Relaxed surfaces of Cu3Ir (Pmmn)

Miller indices refer to the conventional cell with roughly a = 2.6 Å, b = 3.7 Å, c = 10.1 Å. A slab's termination, or an adsorbate's site, needn't be the most stable one. Unless it was free, the lattice is the bulk crystal's, which may come from another functional.

A (014) slab (24 Cu and 8 Ir atoms), relaxed in r2SCAN:
32
Lattice="2.6386 0 0 0 17.8875 0 0 0 20.8308" pbc="T T F"
Cu 0.66 16.872 7.146
Cu 1.979 1.289 7.325
Cu 1.979 10.055 7.31
Ir 0.66 12.29 7.262
Ir 1.979 14.511 7.263
Cu 0.66 3.51 7.367
Cu 1.979 5.71 7.417
Cu 0.66 7.894 7.39
Cu 0.66 2.021 9.322
Ir 0.66 15.334 9.307
Ir 1.979 17.582 9.343
Cu 1.979 4.227 9.399
Cu 0.66 6.454 9.403
Cu 1.979 8.636 9.396
Cu 0.66 10.798 9.381
Cu 1.979 12.978 9.416
Cu 0.66 5.031 11.415
Cu 0.66 9.373 11.435
Cu 1.979 11.554 11.428
Cu 0.66 13.781 11.432
Ir 0.66 0.426 11.487
Ir 1.979 2.674 11.524
Cu 1.979 7.211 11.45
Cu 1.979 15.988 11.509
Cu 1.979 10.115 13.441
Cu 0.66 12.298 13.414
Cu 0.66 7.954 13.521
Cu 1.979 14.498 13.464
Cu 0.66 16.72 13.506
Ir 0.66 3.497 13.567
Ir 1.979 5.718 13.569
Cu 1.979 1.136 13.685

A (014) slab with H2O added as an adsorbate (48 Cu, 2 H, 16 Ir and 1 O atoms), relaxed in r2SCAN with the first 32 atoms held:
67
Lattice="5.2772 0 0 0 17.8875 0 0 0 20.8308" pbc="T T F"
Cu 0.66 16.872 5.896
Cu 3.298 16.872 5.896
Ir 0.66 12.29 6.012
Ir 3.298 12.29 6.012
Ir 1.979 14.511 6.013
Ir 4.618 14.511 6.013
Cu 1.979 1.289 6.075
Cu 4.618 1.289 6.075
Cu 0.66 3.51 6.117
Cu 3.298 3.51 6.117
Cu 0.66 7.894 6.14
Cu 3.298 7.894 6.14
Cu 1.979 10.055 6.06
Cu 4.618 10.055 6.06
Cu 1.979 5.71 6.167
Cu 4.618 5.71 6.167
Cu 0.66 2.021 8.072
Cu 3.298 2.021 8.072
Cu 1.979 4.227 8.149
Cu 4.618 4.227 8.149
Cu 1.979 8.636 8.146
Cu 4.618 8.636 8.146
Cu 0.66 10.798 8.131
Cu 3.298 10.798 8.131
Ir 0.66 15.334 8.057
Ir 3.298 15.334 8.057
Ir 1.979 17.582 8.093
Ir 4.618 17.582 8.093
Cu 0.66 6.454 8.153
Cu 3.298 6.454 8.153
Cu 1.979 12.978 8.166
Cu 4.618 12.978 8.166
Ir 0.66 0.432 10.24
Ir 3.298 0.428 10.23
Cu 0.661 5.008 10.181
Cu 3.299 5.034 10.154
Cu 1.973 7.213 10.19
Cu 4.623 7.213 10.19
Cu 0.66 9.376 10.182
Cu 3.298 9.375 10.18
Cu 1.978 11.554 10.176
Cu 4.618 11.554 10.176
Cu 0.66 13.783 10.181
Cu 3.298 13.782 10.182
Ir 1.969 2.686 10.284
Ir 4.626 2.687 10.286
Cu 1.979 15.988 10.257
Cu 4.618 15.988 10.256
Cu 1.981 10.112 12.188
Cu 4.617 10.112 12.188
Cu 0.66 12.297 12.162
Cu 3.299 12.297 12.162
Cu 1.978 14.496 12.215
Cu 4.619 14.496 12.215
Ir 3.299 3.515 12.301
Ir 1.974 5.726 12.303
Ir 4.624 5.728 12.303
Cu 3.299 7.946 12.261
Cu 0.661 7.957 12.269
Cu 0.66 16.712 12.256
Cu 3.298 16.711 12.254
Cu 1.995 1.102 12.43
Cu 4.603 1.103 12.428
Ir 0.662 3.41 12.407
O 0.639 3.711 14.679
H 0.748 4.677 14.698
H 4.98 3.56 14.875

A (014) slab with H2O added as an adsorbate (48 Cu, 2 H, 16 Ir and 1 O atoms), relaxed in r2SCAN with the first 32 atoms held:
67
Lattice="5.2772 0 0 0 17.8875 0 0 0 20.8308" pbc="T T F"
Cu 0.66 16.872 5.896
Cu 3.298 16.872 5.896
Ir 0.66 12.29 6.012
Ir 3.298 12.29 6.012
Ir 1.979 14.511 6.013
Ir 4.618 14.511 6.013
Cu 1.979 1.289 6.075
Cu 4.618 1.289 6.075
Cu 0.66 3.51 6.117
Cu 3.298 3.51 6.117
Cu 0.66 7.894 6.14
Cu 3.298 7.894 6.14
Cu 1.979 10.055 6.06
Cu 4.618 10.055 6.06
Cu 1.979 5.71 6.167
Cu 4.618 5.71 6.167
Cu 0.66 2.021 8.072
Cu 3.298 2.021 8.072
Cu 1.979 4.227 8.149
Cu 4.618 4.227 8.149
Cu 1.979 8.636 8.146
Cu 4.618 8.636 8.146
Cu 0.66 10.798 8.131
Cu 3.298 10.798 8.131
Ir 0.66 15.334 8.057
Ir 3.298 15.334 8.057
Ir 1.979 17.582 8.093
Ir 4.618 17.582 8.093
Cu 0.66 6.454 8.153
Cu 3.298 6.454 8.153
Cu 1.979 12.978 8.166
Cu 4.618 12.978 8.166
Ir 0.657 0.423 10.244
Ir 3.301 0.425 10.245
Cu 0.655 5.03 10.156
Cu 3.303 5.031 10.156
Cu 1.979 7.216 10.193
Cu 4.618 7.217 10.198
Cu 0.66 9.376 10.182
Cu 3.298 9.376 10.182
Cu 1.979 11.553 10.175
Cu 4.618 11.552 10.175
Cu 0.659 13.777 10.18
Cu 3.299 13.778 10.18
Cu 1.979 15.979 10.247
Ir 1.979 2.677 10.272
Ir 4.617 2.665 10.303
Cu 4.618 15.983 10.255
Cu 1.979 10.117 12.189
Cu 4.618 10.115 12.189
Cu 0.659 12.292 12.163
Cu 3.299 12.292 12.163
Cu 1.979 14.481 12.213
Cu 4.619 14.485 12.214
Cu 0.675 16.687 12.242
Cu 3.285 16.685 12.242
Ir 0.662 3.516 12.323
Ir 3.296 3.521 12.325
Ir 1.979 5.73 12.302
Ir 4.618 5.734 12.316
Cu 0.661 7.963 12.27
Cu 3.297 7.962 12.27
Cu 1.977 1.146 12.406
Cu 4.624 1.052 12.499
O 4.52 1.151 14.67
H 4.26 2.087 14.655
H 0.153 1.156 14.993

A (014) slab with NH3 added as an adsorbate (48 Cu, 3 H, 16 Ir and 1 N atoms), relaxed in r2SCAN with the first 32 atoms held:
68
Lattice="5.2772 0 0 0 17.8875 0 0 0 20.8308" pbc="T T F"
Cu 0.66 16.872 5.896
Cu 3.298 16.872 5.896
Ir 0.66 12.29 6.012
Ir 3.298 12.29 6.012
Ir 1.979 14.511 6.013
Ir 4.618 14.511 6.013
Cu 1.979 1.289 6.075
Cu 4.618 1.289 6.075
Cu 0.66 3.51 6.117
Cu 3.298 3.51 6.117
Cu 0.66 7.894 6.14
Cu 3.298 7.894 6.14
Cu 1.979 10.055 6.06
Cu 4.618 10.055 6.06
Cu 1.979 5.71 6.167
Cu 4.618 5.71 6.167
Cu 0.66 2.021 8.072
Cu 3.298 2.021 8.072
Cu 1.979 4.227 8.149
Cu 4.618 4.227 8.149
Cu 1.979 8.636 8.146
Cu 4.618 8.636 8.146
Cu 0.66 10.798 8.131
Cu 3.298 10.798 8.131
Ir 0.66 15.334 8.057
Ir 3.298 15.334 8.057
Ir 1.979 17.582 8.093
Ir 4.618 17.582 8.093
Cu 0.66 6.454 8.153
Cu 3.298 6.454 8.153
Cu 1.979 12.978 8.166
Cu 4.618 12.978 8.166
Ir 0.66 0.442 10.238
Ir 3.298 0.427 10.23
Cu 0.66 4.999 10.186
Cu 3.298 5.034 10.155
Cu 1.972 7.213 10.19
Cu 4.624 7.213 10.189
Cu 0.66 9.378 10.182
Cu 3.298 9.376 10.18
Cu 1.978 11.555 10.177
Cu 4.618 11.555 10.177
Cu 0.66 13.785 10.182
Cu 3.298 13.784 10.182
Ir 1.967 2.69 10.283
Ir 4.63 2.691 10.284
Cu 1.977 15.989 10.257
Cu 4.619 15.989 10.257
Cu 1.981 10.116 12.19
Cu 4.616 10.116 12.19
Cu 0.66 12.3 12.163
Cu 3.298 12.301 12.163
Cu 1.977 14.499 12.217
Cu 4.619 14.499 12.217
Ir 3.298 3.521 12.3
Ir 1.972 5.734 12.299
Ir 4.625 5.734 12.299
Cu 3.298 7.95 12.259
Cu 0.66 7.963 12.268
Cu 0.66 16.718 12.256
Cu 3.298 16.713 12.256
Cu 1.995 1.103 12.422
Cu 4.601 1.103 12.422
Ir 0.66 3.41 12.457
N 0.662 3.636 14.605
H 0.677 4.627 14.832
H 1.483 3.188 14.996
H 5.103 3.215 14.993

A (014) slab with NH3 added as an adsorbate (48 Cu, 3 H, 16 Ir and 1 N atoms), relaxed in r2SCAN with the first 32 atoms held:
68
Lattice="5.2772 0 0 0 17.8875 0 0 0 20.8308" pbc="T T F"
Cu 0.66 16.872 5.896
Cu 3.298 16.872 5.896
Ir 0.66 12.29 6.012
Ir 3.298 12.29 6.012
Ir 1.979 14.511 6.013
Ir 4.618 14.511 6.013
Cu 1.979 1.289 6.075
Cu 4.618 1.289 6.075
Cu 0.66 3.51 6.117
Cu 3.298 3.51 6.117
Cu 0.66 7.894 6.14
Cu 3.298 7.894 6.14
Cu 1.979 10.055 6.06
Cu 4.618 10.055 6.06
Cu 1.979 5.71 6.167
Cu 4.618 5.71 6.167
Cu 0.66 2.021 8.072
Cu 3.298 2.021 8.072
Cu 1.979 4.227 8.149
Cu 4.618 4.227 8.149
Cu 1.979 8.636 8.146
Cu 4.618 8.636 8.146
Cu 0.66 10.798 8.131
Cu 3.298 10.798 8.131
Ir 0.66 15.334 8.057
Ir 3.298 15.334 8.057
Ir 1.979 17.582 8.093
Ir 4.618 17.582 8.093
Cu 0.66 6.454 8.153
Cu 3.298 6.454 8.153
Cu 1.979 12.978 8.166
Cu 4.618 12.978 8.166
Ir 0.664 0.425 10.244
Ir 3.294 0.425 10.244
Cu 0.666 5.031 10.155
Cu 3.291 5.031 10.155
Cu 1.979 7.218 10.199
Cu 4.618 7.218 10.192
Cu 0.659 9.378 10.182
Cu 3.299 9.378 10.182
Cu 1.979 11.554 10.175
Cu 4.618 11.555 10.176
Cu 0.661 13.779 10.181
Cu 3.297 13.779 10.181
Cu 4.618 15.979 10.243
Ir 1.979 2.661 10.312
Ir 4.618 2.68 10.274
Cu 1.979 15.984 10.254
Cu 1.979 10.121 12.19
Cu 4.618 10.122 12.191
Cu 0.66 12.296 12.165
Cu 3.298 12.296 12.165
Cu 1.979 14.489 12.219
Cu 4.618 14.483 12.217
Cu 0.639 16.681 12.235
Cu 3.319 16.681 12.235
Ir 0.656 3.529 12.323
Ir 3.302 3.529 12.323
Ir 1.979 5.74 12.318
Ir 4.618 5.738 12.299
Cu 0.658 7.969 12.271
Cu 3.3 7.969 12.271
Cu 4.618 1.15 12.392
Cu 1.979 1.034 12.544
N 1.979 1.027 14.61
H 1.162 1.549 14.909
H 2.795 1.549 14.909
H 1.979 0.121 15.064
